Relaxed structures from a DFT study of these cases:
- dicobalt hexacarbonyl tert-butylacetylene adsorbed on amorphous SiO2 with 4.1 OH per nm²
- the reaction O-H* + CCTBA → O-Co2(CO)6(C6H10·H)* (CCTBA = dicobalt hexacarbonyl tert-butylacetylene) on amorphous SiO2 with 4.1 OH per nm²
- the reaction CCTBA → Co2(CO)5(C6H10)* + CO (CCTBA = dicobalt hexacarbonyl tert-butylacetylene) on amorphous SiO2 with 4.1 OH per nm²

They can include metastable forms and reference structures, such as a clean host or a free molecule. Learned potentials proposed many of the starting structures, and made any amorphous part.

A slab (C11Co2H22O65Si29), relaxed in r2SCAN+rVV10 with the first 34 atoms held:
129
Lattice="12.0481 0 0 -0.1842 12.0409 0 0 0 32.5" pbc="T T F"
H 6.495 8.504 6
H 1.397 2.37 6.221
H 5.891 4.253 6.189
H 11.44 11.547 6.236
O 0.269 11.591 6.618
O 0.771 2.226 6.933
O 8.161 3.645 7.092
H 10.633 4.226 7.212
Si 6.606 3.958 7.436
Si 6.571 8.685 7.449
Si 0.771 0.764 7.654
O 7.192 10.182 7.744
H 2.94 4.14 7.884
Si 9.444 3.98 8.027
O 5.941 2.668 8.148
O 7.549 7.546 8.092
O 5.076 8.57 8.086
O 2.237 0.405 8.21
O 6.488 5.182 8.481
O 9.145 0.083 8.704
O 11.695 0.874 8.784
O 9.067 5.368 8.81
O 3.884 10.753 8.875
O 9.703 2.679 8.951
Si 7.654 6.183 8.968
Si 7.948 10.878 9.001
Si 3.326 0.06 9.347
Si 10.2 1.178 9.301
Si 4.285 9.267 9.312
O 8.806 9.659 9.647
O 2.968 8.441 9.835
O 6.863 11.426 10.101
O 5.329 9.28 10.562
O 2.308 11.819 10.685
Si 3.017 4.298 9.33
O 3.01 5.893 9.461
O 4.47 1.165 9.661
Si 5.363 2.516 9.664
O 4.388 3.751 9.987
O 1.814 3.592 10.157
O 7.32 6.417 10.537
Si 2.849 7.021 10.575
O 6.542 2.628 10.785
O 10.352 1.095 10.903
Si 9.2 9.472 11.215
O 1.407 6.787 11.285
O 11.736 3.282 11.54
O 10.686 9.991 11.507
O 4.134 7.031 11.578
Si 1.304 3.311 11.672
O 9 7.958 11.713
Si 7.108 11.487 11.705
O 9.054 3.179 11.776
Si 10.467 2.364 11.913
Si 4.96 8.403 11.913
O 7.958 0.864 12.035
Si 7.617 2.439 11.982
Si 7.653 7.084 11.964
Si 2.014 0.28 12.145
O 8.185 10.363 12.102
O 1.948 1.913 12.217
O 0.341 11.774 12.38
O 6.407 7.999 12.49
O 1.696 4.573 12.648
O 5.871 11.311 12.731
Si 1.182 6.121 12.753
Si 11.423 10.574 12.822
O 3.97 9.258 12.854
O 7.935 6.049 13.17
O 2.775 11.624 13.267
O 10.756 1.833 13.402
O 11.722 6.136 13.368
O 0.213 9.311 13.388
O 7.113 2.778 13.485
O 1.967 7.178 13.719
O 10.357 11.235 13.878
Si 3.374 10.28 13.962
Si 1.176 8.455 14.379
Si 5.961 11.264 14.382
Si 10.32 0.714 14.476
H 8.036 10.423 14.541
Si 8.245 6.463 14.723
O 9.71 7.182 14.744
O 8.756 0.991 14.789
Si 7.376 1.854 14.809
O 6.24 0.728 14.934
Si 11.204 6.607 14.855
O 2.285 9.504 14.887
O 7.145 10.263 14.874
O 4.579 10.676 14.945
H 7.04 8.331 15.19
O 7.118 7.384 15.383
O 0.166 7.748 15.443
O 8.372 5.095 15.614
O 11.241 0.942 15.779
H 7.563 3.775 15.925
O 11.083 5.333 15.864
H 9.275 4.954 15.954
O 7.259 2.842 16.086
O 3.907 2.21 16.298
H 11.841 4.896 16.257
H 11.03 0.445 16.575
H 6.013 5.14 17.059
C 4.527 1.907 17.212
H 4.395 4.595 17.526
C 8.556 0.715 17.817
O 9.027 11.808 17.779
C 5.265 5.167 17.852
Co 7.674 2.225 18.044
H 4.962 6.208 17.983
O 5.911 10.679 18.202
C 9.074 3.203 18.332
C 5.667 11.781 18.399
O 10.035 3.799 18.548
Co 5.455 1.449 18.654
H 7.772 5.537 18.818
C 6.307 3.199 19.02
C 5.829 4.616 19.162
C 7.015 5.487 19.602
C 6.846 2.216 19.764
H 6.671 6.504 19.8
C 4.216 1.296 19.887
H 3.874 4.065 19.945
C 4.741 4.657 20.244
H 4.413 5.688 20.4
H 7.479 5.094 20.509
O 3.42 1.175 20.701
H 7.205 1.998 20.759
H 5.113 4.266 21.192

A slab (C11Co2H22O65Si29), relaxed in r2SCAN+rVV10 with the first 34 atoms held:
129
Lattice="12.0481 0 0 -0.1842 12.0409 0 0 0 32.5" pbc="T T F"
H 6.495 8.504 6
H 1.397 2.37 6.221
H 5.891 4.253 6.189
H 11.44 11.547 6.236
O 0.269 11.59 6.618
O 0.771 2.226 6.933
O 8.161 3.645 7.092
H 10.634 4.226 7.212
Si 6.606 3.958 7.436
Si 6.571 8.685 7.449
Si 0.771 0.764 7.654
O 7.192 10.182 7.744
H 2.94 4.14 7.884
Si 9.444 3.98 8.027
O 5.941 2.668 8.148
O 7.549 7.546 8.092
O 5.076 8.57 8.086
O 2.237 0.405 8.21
O 6.488 5.182 8.481
O 9.145 0.083 8.704
O 11.695 0.874 8.784
O 9.067 5.368 8.81
O 3.884 10.753 8.875
O 9.703 2.679 8.951
Si 7.654 6.183 8.968
Si 7.948 10.878 9.001
Si 3.326 0.06 9.347
Si 10.2 1.178 9.301
Si 4.285 9.267 9.312
O 8.806 9.659 9.647
O 2.968 8.441 9.835
O 6.863 11.426 10.101
O 5.329 9.28 10.562
O 2.308 11.819 10.685
Si 3.015 4.296 9.331
O 3.006 5.891 9.463
O 4.471 1.165 9.661
Si 5.364 2.516 9.667
O 4.386 3.75 9.987
O 1.811 3.589 10.156
O 7.312 6.422 10.532
Si 2.85 7.021 10.575
O 6.535 2.625 10.8
O 10.349 1.094 10.903
Si 9.201 9.469 11.213
O 1.409 6.788 11.289
O 11.731 3.28 11.544
O 10.691 9.982 11.499
O 4.135 7.03 11.578
Si 1.3 3.309 11.67
O 8.999 7.955 11.709
Si 7.11 11.483 11.707
O 9.048 3.177 11.782
Si 10.461 2.36 11.916
Si 4.96 8.403 11.912
O 7.958 0.86 12.044
Si 7.613 2.434 11.996
Si 7.65 7.085 11.958
Si 2.013 0.278 12.144
O 8.188 10.361 12.099
O 1.944 1.911 12.218
O 0.342 11.767 12.374
O 6.406 7.998 12.493
O 1.695 4.569 12.646
O 5.875 11.309 12.737
Si 1.185 6.118 12.755
Si 11.43 10.562 12.814
O 3.967 9.259 12.851
O 7.933 6.036 13.149
O 2.775 11.625 13.267
O 10.747 1.824 13.403
O 11.722 6.135 13.365
O 0.223 9.3 13.374
O 7.119 2.764 13.508
O 1.969 7.17 13.727
O 10.365 11.22 13.868
Si 3.373 10.28 13.96
Si 1.179 8.453 14.378
Si 5.966 11.251 14.388
Si 10.34 0.688 14.479
Si 8.256 6.427 14.702
O 9.708 7.168 14.727
H 8.045 10.425 14.654
O 8.787 0.997 14.818
Si 7.394 1.841 14.832
Si 11.208 6.611 14.85
O 2.286 9.502 14.885
O 7.129 10.227 14.878
O 4.578 10.673 14.943
O 6.265 0.707 14.959
H 7.034 8.27 15.192
O 7.125 7.325 15.39
O 0.164 7.753 15.442
O 8.416 5.038 15.552
O 11.282 0.738 15.781
H 9.319 4.915 15.897
O 11.111 5.331 15.86
H 7.585 3.741 15.963
O 7.28 2.81 16.126
H 11.255 1.486 16.384
H 11.835 5.062 16.427
O 4.21 2.517 16.739
H 6.271 5.199 17.241
C 4.813 2.254 17.676
O 8.315 11.335 17.689
C 8.236 0.408 17.753
O 10.649 2.958 17.846
C 9.528 2.674 17.936
Co 7.903 2.128 18.035
H 8.664 5.35 18.17
C 5.929 5.453 18.245
H 5.881 6.542 18.313
H 4.921 5.054 18.373
Co 5.759 1.866 19.125
C 7.013 3.403 19.193
C 8.26 5.527 19.167
C 5.748 0.096 19.289
C 6.868 4.894 19.313
H 8.191 6.607 19.318
O 5.556 11 19.414
C 7.476 2.349 19.887
H 8.956 5.118 19.902
C 4.639 2.262 20.415
C 6.316 5.232 20.706
H 7.986 2.082 20.8
H 5.315 4.824 20.842
H 6.257 6.316 20.825
O 3.897 2.488 21.258
H 6.961 4.833 21.491

A slab (C12Co2H22O66Si29), relaxed in r2SCAN+rVV10 with the first 34 atoms held:
131
Lattice="12.0481 0 0 -0.1842 12.0409 0 0 0 32.5" pbc="T T F"
H 6.495 8.504 6
H 1.397 2.37 6.221
H 5.891 4.253 6.189
H 11.44 11.547 6.236
O 0.269 11.59 6.618
O 0.771 2.226 6.933
O 8.161 3.645 7.092
H 10.634 4.226 7.212
Si 6.606 3.958 7.436
Si 6.571 8.685 7.449
Si 0.771 0.764 7.654
O 7.192 10.182 7.744
H 2.94 4.14 7.884
Si 9.444 3.98 8.027
O 5.941 2.668 8.148
O 7.549 7.546 8.092
O 5.076 8.57 8.086
O 2.237 0.405 8.21
O 6.488 5.182 8.481
O 9.145 0.083 8.704
O 11.695 0.874 8.784
O 9.067 5.368 8.81
O 3.884 10.753 8.875
O 9.703 2.679 8.951
Si 7.654 6.183 8.968
Si 7.948 10.878 9
Si 3.326 0.06 9.346
Si 10.2 1.178 9.301
Si 4.285 9.267 9.312
O 8.806 9.659 9.647
O 2.968 8.441 9.835
O 6.863 11.426 10.101
O 5.329 9.28 10.562
O 2.308 11.819 10.685
Si 3.018 4.302 9.328
O 3.028 5.898 9.453
O 4.472 1.163 9.66
Si 5.362 2.516 9.67
O 4.384 3.748 9.988
O 1.805 3.608 10.151
O 7.314 6.416 10.535
Si 2.848 7.019 10.571
O 6.519 2.623 10.822
O 10.34 1.094 10.901
Si 9.189 9.463 11.216
O 1.401 6.774 11.261
O 11.713 3.294 11.517
O 10.675 9.982 11.502
O 4.126 7.032 11.584
Si 1.28 3.32 11.658
O 8.986 7.953 11.715
Si 7.106 11.491 11.703
O 9.037 3.187 11.756
Si 10.449 2.374 11.899
Si 4.957 8.402 11.911
Si 7.613 2.439 12.004
Si 7.644 7.072 11.97
Si 1.991 0.285 12.131
O 7.957 0.863 12.052
O 8.178 10.362 12.107
O 1.907 1.914 12.198
O 0.312 11.791 12.336
O 6.401 7.996 12.494
O 1.667 4.571 12.648
Si 1.152 6.124 12.735
O 5.863 11.327 12.726
Si 11.438 10.566 12.798
O 3.979 9.273 12.85
O 7.914 6.035 13.171
O 11.691 6.177 13.323
O 0.276 9.329 13.328
O 2.727 11.619 13.273
O 10.725 1.84 13.387
O 7.183 2.761 13.542
O 1.959 7.167 13.697
O 4.179 2.348 13.847
O 10.401 11.214 13.891
Si 3.357 10.279 13.955
Si 1.175 8.448 14.356
H 7.989 10.314 14.419
Si 5.958 11.248 14.371
Si 10.374 0.7 14.468
H 3.604 5.295 14.541
Si 8.25 6.44 14.73
O 9.69 7.206 14.713
O 8.818 0.943 14.844
Si 7.451 1.809 14.839
Si 11.181 6.609 14.837
O 7.125 10.214 14.839
C 3.817 2.283 14.93
O 2.3 9.473 14.883
O 4.556 10.711 14.938
O 6.304 0.688 14.975
H 5.142 4.599 15.072
H 4.928 6.35 15.068
H 7.059 8.323 15.164
C 4.423 5.401 15.251
O 7.125 7.382 15.389
O 0.131 7.784 15.397
O 8.507 5.124 15.621
O 11.324 0.979 15.734
H 1.08 3.786 15.675
H 7.884 4.401 15.813
O 11.258 5.341 15.833
H 10.387 4.953 16.014
O 7.352 2.823 16.103
H 11.586 0.276 16.331
C 1.893 3.634 16.367
H 2.163 6.626 16.425
C 2.32 0.714 16.579
Co 3.233 2.236 16.58
O 1.555 11.768 16.62
C 3.92 5.364 16.705
H 3.669 7.513 16.742
C 3.018 4.176 16.858
H 7.174 2.452 16.974
C 3.09 6.623 16.999
C 4.686 1.879 17.517
H 5.718 4.427 17.473
H 5.75 6.191 17.487
C 5.115 5.318 17.652
O 5.636 1.647 18.123
H 2.832 6.68 18.058
Co 1.922 3.401 18.288
C 0.69 2.146 18.573
O 11.943 1.34 18.735
C 0.95 4.791 18.732
H 4.794 5.315 18.695
O 0.295 5.677 19.029
C 3.068 3.321 19.653
O 3.812 3.267 20.518
